Relaxed point defects in CdZnS2 (P-4m2)

Each is one defect in a periodic cell, named by the atoms that it adds and removes. Nearby atoms may have rearranged, and its site needn't be the most stable one. Unless it was free, the lattice is the bulk crystal's, which may come from another functional.

Cd in place of one S atom (Cd13S23Zn12, charge -2), loosely relaxed in r2SCAN:
48
Lattice="-3.9553 -7.9107 -5.705 3.9553 -7.9107 5.705 -7.9107 3.9553 5.705" pbc="T T T"
Cd -3.911 -5.966 -3.587
Zn -6.248 -5.777 -2.959
Zn -2.005 -9.749 -2.857
S -2.109 -11.818 -1.758
S -6.018 -7.903 -1.527
S -6.107 -3.846 -1.455
S -1.765 -7.974 -1.381
S -1.826 -3.942 -1.433
Cd -3.938 -7.86 -0.109
Cd -3.974 -3.967 -0.118
Cd -7.888 -7.932 0.103
Cd -8.057 -3.868 0.126
Cd 0.063 -3.721 0.179
S -0.023 -10.305 1.509
S -3.95 -9.866 1.497
S -3.946 -5.911 1.526
S -0.017 -5.945 1.473
S -3.852 -1.998 1.548
S 0.041 -1.57 1.503
S -7.906 -5.903 1.617
S -7.62 -1.912 1.652
Zn 1.888 -10.044 2.839
Zn -5.868 -9.898 2.85
Zn -1.972 -9.95 2.798
Zn 1.891 -5.967 2.815
Zn -5.889 -5.919 2.843
Zn -1.962 -5.926 2.792
Zn -1.889 -1.877 2.821
Zn -9.543 -2.048 2.935
Zn -5.722 -1.962 2.941
S 1.853 -8.002 3.989
S -1.986 -7.923 4.038
S -1.959 -3.921 4.045
S -5.893 -11.922 4.051
S -5.913 -7.895 4.082
S -5.871 -3.975 4.173
S -5.912 0.01 4.227
Cd -7.963 -11.29 5.428
Cd -8.055 -8.505 5.471
Cd -3.962 -7.955 5.67
Cd -0.017 -7.943 5.668
Cd -3.867 -3.957 5.712
Cd 0.005 -3.958 5.666
Cd -7.757 -4.211 5.899
S -4.061 -5.966 7.247
S -0.294 -5.952 7.189
S -3.955 -2.024 7.345
Zn -2.138 -6.003 8.573

Cd in place of one S atom (Cd13S23Zn12, charge -4), loosely relaxed in r2SCAN:
48
Lattice="-3.9553 -7.9107 -5.705 3.9553 -7.9107 5.705 -7.9107 3.9553 5.705" pbc="T T T"
Cd -3.955 -6.616 -3.062
S -5.932 -8.172 -1.556
S -1.806 -11.943 -1.54
S -1.878 -8.103 -1.534
S -1.786 -3.527 -1.426
Cd -3.947 -4.83 -0.947
Cd -3.829 -11.929 -0.063
Cd -3.909 -8.071 -0.047
Cd -7.839 -7.903 -0.023
Cd -8.163 -3.82 0.131
Cd -0.046 -15.569 0.217
Cd 0.023 -12.409 0.629
S -3.938 -5.967 1.442
S -3.848 -2.208 1.419
S 0.004 -6.014 1.521
S -7.892 -5.922 1.529
S -3.997 -9.966 1.606
S 0.107 -2.127 1.618
S -0.057 -9.794 1.689
S -7.723 -1.878 1.67
Zn -2.068 -12.87 2.264
Zn -9.845 -0.958 2.327
Zn -5.873 -5.998 2.758
Zn -2.003 -5.943 2.758
Zn -1.955 -2.089 2.753
Zn -5.68 -2.002 2.764
Zn -5.977 -9.881 2.872
Zn -2.02 -9.717 2.928
Zn 1.896 -9.626 2.891
Zn -9.836 -6.061 2.922
Zn 1.933 -5.889 2.857
S -6.071 -11.885 4.121
S -6.054 -7.897 4.087
S -5.85 -3.997 4.065
S -1.909 -4.031 4.095
S -5.852 -0.024 4.093
S -2.036 -7.776 4.196
S 1.937 -7.756 4.202
S -2.229 -11.545 4.308
Cd -3.879 -3.937 5.641
Cd -4.118 -7.909 5.683
Cd -7.829 -4.086 5.654
Cd -7.757 -0.052 5.729
Cd -0.012 -8.011 5.801
S -4.074 -5.863 7.249
S -0.225 -5.953 7.265
S -3.993 -1.996 7.25
Zn -2.123 -5.927 8.553

Cd in place of one S atom (Cd13S23Zn12, charge +1, atomic moments summing to 0.5 μB), relaxed in r2SCAN:
48
Lattice="-3.9553 -7.9107 -5.705 3.9553 -7.9107 5.705 -7.9107 3.9553 5.705" pbc="T T T"
Cd -3.918 -5.95 -3.607
Zn -6.479 -5.915 -2.511
S -2.041 -11.859 -1.714
S -5.956 -7.912 -1.55
S -1.904 -7.956 -1.493
S -5.966 -3.92 -1.539
S -1.908 -3.894 -1.486
Cd -3.942 -7.872 0.01
Cd -3.949 -3.974 0.02
Cd -7.975 -3.926 0.059
Cd 0.077 -3.788 0.112
S 0.001 -10.187 1.489
S -3.941 -9.899 1.514
S -0.03 -5.934 1.472
S 0.011 -1.678 1.504
S -7.902 -5.926 1.571
S -3.961 -5.928 1.588
S -3.938 -1.969 1.565
S -7.833 -1.935 1.593
Zn -5.891 -9.898 2.804
Zn -1.966 -9.907 2.762
Zn 1.917 -5.952 2.764
Zn -9.896 -5.885 2.788
Zn -1.956 -5.934 2.814
Zn -1.946 -1.949 2.786
Zn -5.937 -5.917 2.861
Zn -5.859 -1.972 2.888
Zn -9.399 -1.965 3.255
S 1.898 -7.945 4.003
S -5.9 -11.873 4.083
S -5.904 -7.929 4.079
S -1.962 -7.941 4.052
S -5.926 -3.956 4.139
S -1.952 -3.931 4.055
S -5.924 0.019 4.148
Cd -7.972 -11.53 5.484
Cd -7.96 -8.257 5.494
Cd -3.931 -7.9 5.646
Cd 0.009 -3.94 5.64
Cd -0.005 -7.955 5.654
Cd -3.906 -3.951 5.656
Cd -7.825 -4.118 5.808
Cd -3.988 -0.04 5.769
S -3.972 -5.94 7.229
S -0.081 -5.941 7.215
S -3.947 -2.023 7.29
Zn -5.948 -5.989 8.469
Zn -2.049 -5.951 8.537

Cd in place of one S atom (Cd13S23Zn12, charge +3, atomic moments summing to 0.5 μB), relaxed in r2SCAN:
48
Lattice="-3.9553 -7.9107 -5.705 3.9553 -7.9107 5.705 -7.9107 3.9553 5.705" pbc="T T T"
Cd -3.952 -7.213 -3.262
Zn -6.499 -5.872 -2.563
S -2.03 -11.889 -1.601
S -5.914 -7.904 -1.584
S -1.99 -7.897 -1.565
S -5.919 -3.95 -1.561
S -1.981 -3.922 -1.551
Cd -3.96 -3.986 0.033
Cd 0.095 -7.903 0.145
Cd -7.896 -3.941 0.051
Cd -3.965 -7.892 0.153
S -7.785 -1.937 1.55
S -0.047 -9.974 1.596
S -3.979 -9.917 1.58
S -7.875 -5.919 1.596
S -3.94 -5.903 1.622
S -0.015 -5.876 1.594
S -3.948 -1.987 1.566
S 0.002 -1.891 1.594
Zn -5.946 -9.885 2.836
Zn -9.819 -5.994 2.83
Zn -2.046 -9.889 2.853
Zn -5.898 -5.921 2.877
Zn -1.976 -5.94 2.887
Zn -2.056 -2.067 2.852
Zn -5.854 -1.977 2.889
Zn -9.322 -1.908 3.17
S -5.84 -11.87 4.092
S -5.874 -7.927 4.115
S -1.975 -7.932 4.097
S 1.881 -7.917 4.054
S -5.979 -3.951 4.145
S -1.99 -3.965 4.14
S -5.903 0.028 4.13
Cd -7.9 -7.604 5.433
Cd -0.039 -7.969 5.684
Cd -3.91 -7.852 5.691
Cd -3.974 -3.953 5.685
Cd -0.032 -3.928 5.697
Cd -7.869 -0.007 5.695
Cd -4.033 -0.009 5.794
S -0.096 -5.954 7.204
S -3.986 -5.915 7.274
S -3.942 -1.999 7.286
Zn -5.942 -5.952 8.491
Zn -2.032 -5.942 8.514
Zn -5.916 -1.977 8.511
Cd -3.971 -4.237 11.02

Cd in place of one S atom (Cd13S23Zn12, charge -1, atomic moments summing to 0.5 μB), relaxed in r2SCAN:
48
Lattice="-3.9553 -7.9107 -5.705 3.9553 -7.9107 5.705 -7.9107 3.9553 5.705" pbc="T T T"
Cd -3.916 -5.959 -3.605
Zn -2.017 -9.763 -2.875
Zn -6.265 -5.894 -2.701
S -2.084 -11.824 -1.76
S -6.032 -7.939 -1.491
S -6.065 -3.876 -1.474
S -1.81 -7.959 -1.407
S -1.838 -3.877 -1.416
Cd -3.943 -7.864 -0.071
Cd -3.968 -3.961 -0.07
Cd -7.947 -7.943 0.119
Cd -8.034 -3.887 0.103
Cd 0.091 -3.717 0.177
S -0.014 -10.299 1.475
S -3.93 -9.884 1.491
S -3.951 -5.913 1.539
S -0.026 -5.937 1.458
S 0.021 -1.567 1.497
S -7.917 -5.904 1.608
S -3.904 -1.983 1.561
S -7.757 -1.921 1.656
Zn 1.913 -10.021 2.78
Zn -5.856 -9.906 2.82
Zn -1.956 -9.949 2.775
Zn 1.886 -5.963 2.791
Zn -5.907 -5.909 2.841
Zn -1.959 -5.929 2.794
Zn -1.913 -1.902 2.799
Zn -5.806 -1.967 2.918
Zn -9.558 -1.959 3.13
S 1.845 -7.999 3.961
S -1.969 -7.938 4.033
S -1.948 -3.926 4.048
S -5.897 -11.905 4.059
S -5.879 -7.903 4.053
S -5.89 -3.967 4.162
S -5.923 0.015 4.194
Cd -8.003 -11.301 5.389
Cd -7.987 -8.48 5.412
Cd -3.939 -7.946 5.659
Cd -0.008 -7.943 5.662
Cd -3.876 -3.956 5.688
Cd 0.022 -3.968 5.655
Cd -7.777 -4.192 5.87
S -4.003 -5.964 7.233
S -0.147 -5.953 7.227
S -3.951 -2.034 7.334
Zn -2.071 -5.979 8.551

Cd in place of one S atom (Cd13S23Zn12, charge -3, atomic moments summing to 0.6 μB), relaxed in r2SCAN:
48
Lattice="-3.9553 -7.9107 -5.705 3.9553 -7.9107 5.705 -7.9107 3.9553 5.705" pbc="T T T"
Cd -4.003 -6.52 -2.956
Zn -1.934 -9.981 -2.769
S -5.917 -8.131 -1.583
S -1.837 -11.92 -1.535
S -1.885 -8.066 -1.514
S -1.75 -3.576 -1.45
Cd -3.959 -4.687 -0.786
Cd -3.916 -8.08 -0.021
Cd -7.825 -7.886 -0.022
Cd -8.149 -3.846 0.14
Cd -0.045 -15.455 0.167
Cd -0.001 -12.528 0.621
S -3.861 -2.214 1.394
S -3.964 -5.989 1.472
S 0.019 -5.989 1.5
S -3.999 -9.986 1.602
S -0.014 -9.965 1.624
S -7.896 -5.924 1.558
S -7.692 -1.855 1.615
S 0.099 -1.945 1.585
Zn -2.189 -13.007 2.318
Zn -9.76 -1.178 2.464
Zn -1.99 -5.935 2.736
Zn -1.973 -2.056 2.729
Zn -5.895 -5.994 2.818
Zn -5.678 -1.994 2.779
Zn -5.973 -9.874 2.893
Zn -1.991 -9.764 2.867
Zn 1.928 -9.67 2.868
Zn 1.946 -5.877 2.854
S -1.943 -4.006 4.047
S -6.059 -11.886 4.133
S -1.98 -7.812 4.117
S -5.867 -3.977 4.081
S -5.846 -0.016 4.099
S -6.06 -7.908 4.151
S 1.944 -7.78 4.168
S -2.253 -11.578 4.264
Cd -4.029 -7.892 5.617
Cd 0.065 -3.996 5.592
Cd -3.885 -3.919 5.645
Cd -7.831 -4.114 5.692
Cd -0.003 -8.02 5.767
Cd -7.733 0.037 5.775
S -4.06 -5.883 7.219
S -0.281 -5.941 7.206
S -3.975 -1.977 7.257
Zn -2.145 -5.929 8.564

Zn in place of one S atom (Cd12S23Zn13, charge +2), loosely relaxed in r2SCAN:
48
Lattice="-3.9553 -7.9107 -5.705 3.9553 -7.9107 5.705 -7.9107 3.9553 5.705" pbc="T T T"
Zn -3.945 -7.128 -3.199
Zn -6.314 -5.887 -2.719
S -2.002 -11.915 -1.585
S -5.852 -7.901 -1.631
S -2.054 -7.9 -1.608
S -5.92 -3.975 -1.577
S -1.986 -3.948 -1.578
Cd -7.926 -3.971 0.005
Cd -3.955 -3.98 0.028
Cd -3.97 -7.908 0.147
Cd 0.02 -7.917 0.074
S -7.805 -1.972 1.536
S -0.012 -9.975 1.583
S -3.96 -9.934 1.585
S -7.888 -5.94 1.578
S -3.971 -5.917 1.627
S -0.025 -5.902 1.56
S -3.927 -1.984 1.566
S 0.023 -1.88 1.56
Zn -2.001 -9.915 2.845
Zn -9.852 -6.004 2.817
Zn -1.975 -2.062 2.815
Zn -5.934 -9.913 2.851
Zn -1.983 -5.957 2.873
Zn -5.943 -5.935 2.889
Zn -5.856 -1.978 2.872
Zn -9.501 -1.924 3.014
S -5.938 -11.86 4.147
S -5.904 -7.951 4.131
S -1.966 -7.948 4.098
S 1.979 -7.911 4.113
S -5.986 -3.953 4.146
S -1.999 -3.971 4.122
S -5.903 0.006 4.132
Cd -7.906 -7.834 5.591
Cd -7.924 -11.611 5.67
Cd -3.917 -7.879 5.688
Cd -0.001 -7.945 5.675
Cd -3.979 -3.951 5.687
Cd -0.034 -3.951 5.68
Cd -7.884 0.042 5.702
Cd -3.969 -0.017 5.734
S -0.114 -5.947 7.232
S -3.979 -5.928 7.265
S -3.938 -1.989 7.275
Zn -5.915 -5.928 8.534
Zn -5.935 -2.016 8.508
Zn -2.063 -5.93 8.576

Zn in place of one S atom (Cd12S23Zn13, charge +4), relaxed in r2SCAN:
48
Lattice="-3.9553 -7.9107 -5.705 3.9553 -7.9107 5.705 -7.9107 3.9553 5.705" pbc="T T T"
Zn -3.955 -8.135 -2.615
Zn -6.52 -5.836 -2.576
S -2.032 -11.867 -1.625
S -5.928 -7.867 -1.612
S -1.985 -7.86 -1.596
S -5.918 -3.926 -1.595
S -1.982 -3.898 -1.57
Cd -3.976 -11.803 -0.02
Cd -3.972 -3.957 -0.017
Cd -7.882 -3.894 0.026
Cd -3.974 -7.819 0.299
S -7.809 -5.893 1.548
S -4.001 -1.962 1.515
S -7.801 -1.906 1.53
S -0.057 -9.985 1.598
S -3.986 -9.904 1.581
S -3.925 -5.801 1.649
S -0.01 -5.843 1.607
S 0.002 -1.877 1.551
Zn -5.957 -9.863 2.837
Zn -2.051 -9.858 2.85
Zn -9.714 -6.044 2.765
Zn -2.172 -2.127 2.805
Zn -5.88 -5.893 2.9
Zn -1.962 -5.904 2.904
Zn -5.879 -1.957 2.866
Zn -9.325 -1.874 3.142
S 1.866 -7.904 4.048
S -5.825 -11.845 4.08
S -5.863 -7.903 4.099
S -1.984 -7.9 4.077
S -6.01 -3.915 4.145
S -1.989 -3.935 4.15
S -5.867 0.063 4.097
Cd -7.892 -7.525 5.374
Cd -7.85 -0.098 5.609
Cd -0.053 -7.928 5.661
Cd -3.907 -7.819 5.681
Cd -3.989 -3.948 5.67
Cd -4.09 -0.023 5.84
Cd -7.73 -3.946 5.944
S -0.083 -5.921 7.173
S -3.991 -5.893 7.269
S -3.946 -2.008 7.287
Zn -5.951 -5.928 8.474
Zn -2.018 -5.896 8.472
Zn -5.905 -1.972 8.518
Cd -3.97 -4.345 10.921

Zn in place of one S atom (Cd12S23Zn13, charge -2), relaxed in r2SCAN:
48
Lattice="-3.9553 -7.9107 -5.705 3.9553 -7.9107 5.705 -7.9107 3.9553 5.705" pbc="T T T"
Zn -3.924 -5.948 -3.626
Zn -6.11 -5.763 -2.967
Zn -2.009 -9.786 -2.861
S -2.088 -11.837 -1.732
S -6.003 -7.884 -1.544
S -1.862 -3.959 -1.467
S -6.08 -3.848 -1.459
S -1.804 -7.979 -1.417
Cd -0.159 -12.462 -0.137
Cd -3.945 -7.865 -0.098
Cd -3.968 -3.957 -0.095
Cd -7.892 -7.925 0.073
Cd -8.04 -3.884 0.102
Cd 0.036 -3.749 0.14
S -0.013 -10.269 1.515
S -3.945 -9.864 1.511
S -3.951 -5.913 1.537
S -0.01 -5.948 1.483
S 0.028 -1.614 1.504
S -7.908 -5.911 1.608
S -3.882 -1.984 1.554
S -7.7 -1.923 1.644
Zn 1.908 -10.019 2.848
Zn -1.965 -9.939 2.81
Zn 1.912 -5.973 2.823
Zn -1.961 -5.929 2.797
Zn -1.911 -1.876 2.823
Zn -5.874 -9.891 2.853
Zn -5.901 -5.931 2.854
Zn -9.687 -2.074 2.862
Zn -5.783 -1.964 2.912
S -5.9 -11.915 4.049
S 1.913 -7.988 4.023
S -5.94 -7.901 4.102
S -1.977 -7.917 4.057
S -1.958 -3.921 4.05
S -5.882 -3.971 4.164
S -5.922 0.009 4.206
Cd -7.903 -11.289 5.537
Cd -3.97 -7.957 5.666
Cd 0.012 -7.924 5.667
Cd -3.878 -3.96 5.705
Cd 0.007 -3.96 5.674
Cd -7.789 -4.191 5.863
S -4.035 -5.965 7.245
S -0.206 -5.945 7.217
S -3.948 -2.015 7.324
Zn -2.093 -5.993 8.55

Zn in place of one S atom (Cd12S23Zn13, charge -4), relaxed in r2SCAN:
48
Lattice="-3.9553 -7.9107 -5.705 3.9553 -7.9107 5.705 -7.9107 3.9553 5.705" pbc="T T T"
Zn -4.059 -6.655 -3.199
Zn -1.951 -9.957 -2.796
S -1.832 -11.912 -1.584
S -5.909 -8.026 -1.569
S -1.855 -7.982 -1.593
S -1.863 -3.767 -1.486
S -6.11 -3.718 -1.446
Cd -3.977 -3.987 -0.166
Cd -3.801 -11.878 -0.059
Cd -3.866 -7.963 -0.113
Cd -7.827 -7.94 -0.013
Cd -0.065 -15.452 0.131
Cd -8.124 -3.87 0.068
Cd 0.052 -12.584 0.563
S 0.01 -6.023 1.519
S -7.894 -5.928 1.522
S -3.912 -5.939 1.476
S -3.844 -2.028 1.533
S -3.967 -9.889 1.553
S -0.059 -9.921 1.61
S 0.098 -2.069 1.57
S -7.74 -1.915 1.62
Zn -1.978 -13.099 2.292
Zn -9.967 -1.399 2.396
Zn -5.89 -5.99 2.77
Zn -1.956 -5.931 2.794
Zn -5.783 -1.996 2.831
Zn -1.847 -2.009 2.832
Zn -5.943 -9.888 2.853
Zn -1.991 -9.767 2.871
Zn 1.862 -9.804 2.859
Zn 1.936 -5.91 2.866
S -6.025 -11.907 4.069
S -6.032 -7.898 4.055
S 1.926 -7.876 4.098
S -5.852 -3.997 4.084
S -1.914 -3.993 4.108
S -5.885 -0.019 4.119
S -2.031 -7.82 4.164
Cd -4.121 -7.944 5.658
Cd 0.02 -7.894 5.724
Cd -7.865 -4.126 5.673
Cd -3.887 -3.969 5.675
Cd -7.824 -0.034 5.74
S -4.082 -5.935 7.241
S -0.224 -5.911 7.24
S -3.982 -2.02 7.266
Zn -2.125 -5.954 8.532

Zn in place of one S atom (Cd12S23Zn13, charge +3, atomic moments summing to 0.5 μB), relaxed in r2SCAN:
48
Lattice="-3.9553 -7.9107 -5.705 3.9553 -7.9107 5.705 -7.9107 3.9553 5.705" pbc="T T T"
Zn -3.936 -7.607 -3.084
Zn -6.445 -5.874 -2.607
S -2.019 -11.895 -1.594
S -5.848 -7.892 -1.64
S -2.043 -7.892 -1.62
S -5.916 -3.949 -1.581
S -1.994 -3.929 -1.576
Cd -3.963 -3.973 0.016
Cd -7.904 -3.934 0.014
Cd 0.089 -7.892 0.141
Cd -3.963 -7.879 0.179
S -7.801 -1.942 1.538
S -0.034 -9.951 1.601
S -3.981 -9.913 1.583
S -7.86 -5.92 1.562
S -3.94 -5.883 1.62
S -0.015 -5.864 1.586
S -3.953 -1.978 1.553
S 0.006 -1.933 1.605
Zn -5.95 -9.891 2.846
Zn -2.039 -9.88 2.849
Zn -9.789 -6.03 2.806
Zn -2.068 -2.091 2.84
Zn -5.903 -5.921 2.869
Zn -1.975 -5.938 2.885
Zn -5.866 -1.972 2.871
Zn -9.397 -1.914 3.103
S -5.9 -11.854 4.128
S -5.875 -7.921 4.11
S -1.973 -7.925 4.096
S 1.932 -7.903 4.095
S -2.003 -3.968 4.146
S -6.001 -3.947 4.132
S -5.882 0.032 4.114
Cd -7.89 -7.586 5.443
Cd -7.87 -0.021 5.644
Cd -0.026 -7.941 5.678
Cd -3.91 -7.85 5.691
Cd -3.997 -3.955 5.681
Cd -0.035 -3.923 5.693
Cd -4.016 -0.018 5.772
S -0.103 -5.937 7.214
S -3.985 -5.911 7.271
S -3.94 -1.994 7.275
Zn -5.923 -5.925 8.515
Zn -2.044 -5.91 8.533
Zn -5.913 -1.991 8.515
Cd -3.974 -4 11.23

Zn in place of one S atom (Cd12S23Zn13, charge +1, atomic moments summing to 0.6 μB), relaxed in r2SCAN:
48
Lattice="-3.9553 -7.9107 -5.705 3.9553 -7.9107 5.705 -7.9107 3.9553 5.705" pbc="T T T"
Zn -3.934 -6.849 -3.204
Zn -6.399 -5.857 -2.618
S -1.959 -11.89 -1.619
S -5.898 -7.889 -1.607
S -1.944 -7.937 -1.521
S -5.957 -3.924 -1.531
S -1.943 -3.915 -1.499
Cd -3.96 -3.997 0.037
Cd -7.978 -3.948 0.041
Cd -0.035 -12.373 0.069
Cd 0.07 -8.064 0.114
Cd -3.937 -7.9 0.085
S -0.004 -10.178 1.507
S -0.02 -5.923 1.495
S 0.031 -1.694 1.535
S -3.948 -9.926 1.553
S -7.897 -5.936 1.58
S -3.981 -5.938 1.624
S -3.947 -1.98 1.57
S -7.841 -1.949 1.581
Zn -5.909 -9.891 2.84
Zn -1.956 -9.908 2.79
Zn -9.871 -5.961 2.832
Zn -1.956 -5.938 2.826
Zn 1.935 -5.943 2.799
Zn -1.952 -2 2.775
Zn -5.96 -5.963 2.915
Zn -5.878 -1.981 2.895
Zn -9.503 -1.926 3.129
S 1.936 -7.944 4.036
S -5.936 -11.874 4.109
S -1.959 -7.938 4.065
S -5.948 -3.966 4.149
S -1.966 -3.942 4.078
S -5.975 -7.954 4.158
S -5.915 0.014 4.152
Cd -7.965 -11.351 5.562
Cd -3.945 -7.903 5.638
Cd 0.018 -3.946 5.635
Cd 0.009 -7.959 5.654
Cd -3.931 -3.96 5.676
Cd -3.971 -0.03 5.754
Cd -7.853 0.151 5.782
S -3.98 -5.955 7.24
S -0.1 -5.943 7.218
S -3.942 -2.009 7.28
Zn -5.953 -5.979 8.492
Zn -2.064 -5.941 8.556

Zn in place of one S atom (Cd12S23Zn13, charge -1, atomic moments summing to 0.5 μB), relaxed in r2SCAN:
48
Lattice="-3.9553 -7.9107 -5.705 3.9553 -7.9107 5.705 -7.9107 3.9553 5.705" pbc="T T T"
Zn -3.927 -5.943 -3.65
Zn -2.024 -9.793 -2.88
Zn -6.128 -5.895 -2.725
S -2.055 -11.838 -1.736
S -6.005 -7.932 -1.503
S -6.038 -3.886 -1.478
S -1.845 -7.96 -1.44
S -1.865 -3.895 -1.445
Cd -3.941 -7.875 -0.051
Cd -3.961 -3.947 -0.046
Cd -7.94 -7.932 0.089
Cd -8.023 -3.895 0.079
Cd 0.073 -3.739 0.141
S -0.004 -10.269 1.482
S -3.933 -9.891 1.509
S -3.953 -5.914 1.55
S -0.023 -5.938 1.462
S 0.009 -1.599 1.493
S -7.921 -5.907 1.598
S -3.925 -1.969 1.571
S -7.823 -1.932 1.65
Zn 1.933 -9.996 2.791
Zn -5.87 -9.905 2.827
Zn -1.953 -9.949 2.786
Zn 1.899 -5.96 2.791
Zn -5.919 -5.917 2.844
Zn -1.957 -5.93 2.8
Zn -1.926 -1.907 2.805
Zn -5.858 -1.97 2.897
Zn -9.706 -1.972 3.061
S 1.881 -7.979 3.986
S -1.965 -7.937 4.046
S -5.919 -11.899 4.071
S -5.897 -7.907 4.067
S -1.943 -3.928 4.056
S -5.9 -3.966 4.155
S -5.927 0.014 4.177
Cd -7.99 -11.302 5.484
Cd -7.977 -8.481 5.491
Cd -3.944 -7.947 5.662
Cd 0.004 -7.927 5.667
Cd -3.884 -3.958 5.683
Cd 0.031 -3.97 5.659
Cd -7.807 -4.175 5.838
S -3.977 -5.961 7.238
S -0.075 -5.945 7.247
S -3.949 -2.023 7.314
Zn -2.023 -5.968 8.541

One interstitial Zn atom (Cd24S48Zn25, charge +2), relaxed in r2SCAN:
97
Lattice="0 7.9107 11.41 7.9107 -11.866 0 7.9107 11.866 0" pbc="T T T"
Cd 3.99 -3.973 0.002
Cd 7.918 -3.956 0.026
Cd 11.843 -3.977 0.006
Cd 7.913 -0.012 0.013
Cd 11.849 0.001 0.003
Cd 7.917 3.956 0.022
S 7.913 -9.912 1.586
S 7.914 -5.956 1.598
S 3.999 -1.979 1.562
S 7.913 -1.981 1.595
S 11.834 -1.982 1.566
S 3.999 1.982 1.566
S 7.912 1.973 1.579
S 11.829 1.983 1.566
S 3.956 5.927 1.588
S 7.916 5.946 1.6
S 11.874 5.929 1.583
S 7.919 9.915 1.592
Zn 5.928 -5.907 2.858
Zn 9.897 -5.909 2.859
Zn 5.951 -1.988 2.872
Zn 9.878 -1.99 2.869
Zn 5.964 1.99 2.868
Zn 9.861 1.992 2.865
Zn 2.111 2.107 2.865
Zn 13.721 2.112 2.858
Zn 5.924 5.904 2.855
Zn 9.91 5.912 2.854
Zn 5.805 9.754 2.867
Zn 10.029 9.756 2.865
Zn 7.924 11.867 2.867
S 5.942 -3.954 4.143
S 9.889 -3.954 4.143
S 1.966 0.004 4.138
S 5.928 0.001 4.128
S 9.911 0.002 4.123
S 13.877 0.001 4.135
S 5.95 3.949 4.139
S 9.883 3.953 4.135
S 1.989 3.994 4.165
S 13.844 3.996 4.162
S 5.935 7.865 4.161
S 9.898 7.871 4.162
Cd 7.916 -7.875 5.723
Cd 7.917 -3.951 5.718
Cd 7.922 -0.001 5.695
Cd 7.919 3.941 5.726
Cd 3.99 3.967 5.719
Cd 11.845 3.965 5.716
Cd 3.944 7.891 5.723
Cd 7.916 7.878 5.729
Cd 11.89 7.887 5.726
Cd 4.076 0.006 5.805
Cd 11.775 0.009 5.79
Cd 7.926 11.87 5.926
S 7.915 -5.916 7.307
S 7.912 -1.972 7.284
S 3.948 1.998 7.304
S 7.911 1.959 7.291
S 11.879 1.998 7.304
S 3.972 5.926 7.296
S 7.914 5.912 7.299
S 11.857 5.92 7.298
S 7.915 9.837 7.326
S 3.978 9.877 7.285
S 11.847 9.872 7.291
S 7.914 13.905 7.328
Zn 5.931 -1.976 8.534
Zn 9.894 -1.973 8.53
Zn 1.997 5.922 8.542
Zn 13.833 5.919 8.544
Zn 5.938 1.982 8.567
Zn 9.884 1.979 8.564
Zn 5.943 5.922 8.573
Zn 9.884 5.917 8.572
Zn 5.93 9.884 8.593
Zn 9.895 9.874 8.602
Zn 5.929 13.853 8.59
Zn 9.897 13.853 8.591
S 5.917 -0.015 9.826
S 9.917 -0.015 9.826
S 5.954 3.947 9.843
S 9.881 3.942 9.842
S 2.034 7.914 9.802
S 5.947 7.902 9.842
S 9.883 7.894 9.848
S 13.795 7.91 9.803
S 5.951 11.871 9.837
S 9.88 11.869 9.836
S 2.006 3.973 9.851
S 13.824 3.971 9.852
Cd 7.914 -3.956 11.208
Cd 7.918 0.104 11.323
Cd 7.917 15.717 11.343
Cd 3.984 7.914 11.408
Cd 3.979 11.882 11.406
Cd 11.854 11.881 11.404

One Cd vacancy (Cd23S48Zn24, charge -2), relaxed in r2SCAN:
95
Lattice="0 7.9107 11.41 7.9107 -11.866 0 7.9107 11.866 0" pbc="T T T"
Cd 7.911 -8.085 0.047
Cd 7.91 -3.979 0.009
Cd 3.923 -3.929 0.001
Cd 11.897 -3.929 0.002
Cd 7.91 3.983 0
Cd 7.91 8.084 0.045
S 7.91 -10.069 1.507
S 7.91 -5.981 1.55
S 7.909 5.979 1.55
S 7.911 10.067 1.508
S 3.924 -1.96 1.583
S 7.91 -1.981 1.576
S 11.896 -1.96 1.584
S 3.923 1.963 1.58
S 7.909 1.99 1.574
S 11.894 1.963 1.58
S 3.955 5.932 1.565
S 11.863 5.933 1.565
Zn 5.94 -5.939 2.836
Zn 9.879 -5.94 2.838
Zn 5.905 -1.97 2.83
Zn 9.915 -1.97 2.83
Zn 1.867 1.966 2.803
Zn 5.903 1.973 2.826
Zn 9.915 1.974 2.827
Zn 13.951 1.968 2.8
Zn 5.941 5.941 2.838
Zn 9.878 5.941 2.838
Zn 6.044 9.904 2.804
Zn 9.78 9.901 2.803
S 5.933 -3.952 4.114
S 9.888 -3.952 4.114
S 1.987 0 4.143
S 5.931 0.005 4.126
S 9.891 0.006 4.126
S 13.836 0.003 4.143
S 1.978 3.951 4.118
S 5.932 3.954 4.119
S 9.89 3.955 4.12
S 13.842 3.951 4.117
S 5.934 7.913 4.12
S 9.888 7.912 4.121
Cd 7.911 -7.907 5.696
Cd 7.91 -3.96 5.713
Cd 3.951 -0.005 5.712
Cd 7.911 0.001 5.704
Cd 11.872 -0.005 5.711
Cd 3.946 3.96 5.703
Cd 7.911 3.969 5.706
Cd 11.877 3.96 5.703
Cd 3.958 7.912 5.702
Cd 7.911 7.911 5.701
Cd 11.864 7.912 5.702
Cd 7.912 11.856 5.697
S 7.909 -5.946 7.273
S 7.908 -1.965 7.261
S 3.958 1.98 7.289
S 7.91 1.986 7.285
S 11.862 1.98 7.289
S 3.945 5.934 7.285
S 7.908 5.94 7.305
S 11.872 5.934 7.285
S 3.937 9.886 7.289
S 7.907 9.88 7.303
S 11.878 9.886 7.288
S 7.91 13.84 7.281
Zn 5.951 -2.081 8.606
Zn 9.865 -2.081 8.607
Zn 5.934 1.964 8.579
Zn 9.887 1.964 8.579
Zn 5.908 5.949 8.572
Zn 9.908 5.949 8.572
Zn 1.963 6.037 8.611
Zn 13.854 6.037 8.611
Zn 5.907 9.87 8.566
Zn 9.906 9.872 8.563
Zn 5.936 13.859 8.572
Zn 9.884 13.86 8.572
S 5.952 -0.021 9.824
S 9.868 -0.021 9.824
S 1.959 3.975 9.825
S 5.926 3.958 9.841
S 9.895 3.958 9.842
S 13.859 3.976 9.824
S 5.923 11.863 9.835
S 9.896 11.864 9.834
S 1.791 7.912 9.903
S 5.891 7.911 9.87
S 9.93 7.912 9.869
S 14.027 7.912 9.901
Cd 3.78 7.911 11.358
Cd 7.912 7.913 11.399
Cd 12.042 7.91 11.36
Cd 3.925 11.842 11.408
Cd 11.896 11.842 11.407
